Relaxed structures: Fm-3m SrSe(100) on P63/mmc MoSe2(0001)

6 cells of SrSe(100) on 12 of MoSe2(0001), with [01-3] along [11-20]; the film is strained by +2.0% and −4.8% in the plane and +0.7% along its normal. The learned potential PET-MAD placed the film on the substrate, for up to three pairs of terminations. DFT then relaxed up to 6 Å on each side of the interface, with the rest of the substrate held and the rest of the film rigid, and the same atoms of each slab alone.

The strained slab of Fm-3m SrSe(100) alone (36 Se and 36 Sr atoms), relaxed in r2SCAN+rVV10:
72
Lattice="-9.9299 0 0 3.31 -11.466 0 0 0 28.8" pbc="T T F"
Se 0.754 -9.755 6.543
Se -3.11 -7.844 6.545
Se -6.97 -5.932 6.548
Se -0.903 -4.021 6.546
Se -4.762 -2.11 6.545
Se -8.626 -0.199 6.546
Sr -2.278 -10.709 6.633
Sr -6.14 -8.798 6.63
Sr -0.073 -6.887 6.631
Sr -3.936 -4.977 6.63
Sr -7.796 -3.066 6.632
Sr -1.727 -1.155 6.63
Se -2.28 -10.71 9.705
Sr 0.755 -9.756 9.676
Se -6.142 -8.799 9.706
Sr -3.107 -7.845 9.679
Se -0.073 -6.889 9.707
Sr -6.969 -5.934 9.679
Se -3.934 -4.977 9.706
Sr -0.902 -4.024 9.678
Se -7.797 -3.066 9.707
Sr -4.762 -2.113 9.678
Se -1.728 -1.155 9.706
Sr -8.624 -0.199 9.679
Sr -2.279 -10.713 12.826
Se 0.756 -9.758 12.826
Sr -6.14 -8.803 12.826
Se -3.106 -7.847 12.826
Sr -0.072 -6.891 12.826
Se -6.968 -5.936 12.826
Sr -3.934 -4.98 12.826
Se -0.899 -4.025 12.826
Sr -7.795 -3.069 12.826
Se -4.761 -2.114 12.826
Sr -1.727 -1.158 12.826
Se -8.623 -0.203 12.826
Se -2.279 -10.713 15.973
Sr 0.756 -9.758 15.973
Se -6.14 -8.803 15.973
Sr -3.106 -7.847 15.973
Se -0.072 -6.891 15.973
Sr -6.968 -5.936 15.973
Se -3.934 -4.98 15.973
Sr -0.899 -4.025 15.973
Se -7.795 -3.069 15.973
Sr -4.761 -2.114 15.973
Se -1.727 -1.158 15.973
Sr -8.623 -0.203 15.973
Sr -2.273 -10.709 19.12
Se 0.753 -9.754 19.093
Sr -6.134 -8.798 19.12
Se -3.108 -7.843 19.093
Sr -0.066 -6.887 19.12
Se -6.97 -5.932 19.093
Sr -3.928 -4.976 19.12
Se -0.902 -4.021 19.093
Sr -7.789 -3.065 19.12
Se -4.763 -2.11 19.093
Sr -1.721 -1.154 19.12
Se -8.625 -0.199 19.093
Sr 0.754 -9.755 22.169
Sr -3.107 -7.844 22.169
Sr -6.969 -5.933 22.169
Sr -0.901 -4.022 22.169
Sr -4.762 -2.111 22.169
Sr -8.624 -0.2 22.169
Se -2.281 -10.71 22.257
Se -6.142 -8.799 22.257
Se -0.074 -6.888 22.257
Se -3.936 -4.977 22.257
Se -7.797 -3.066 22.257
Se -1.729 -1.155 22.257
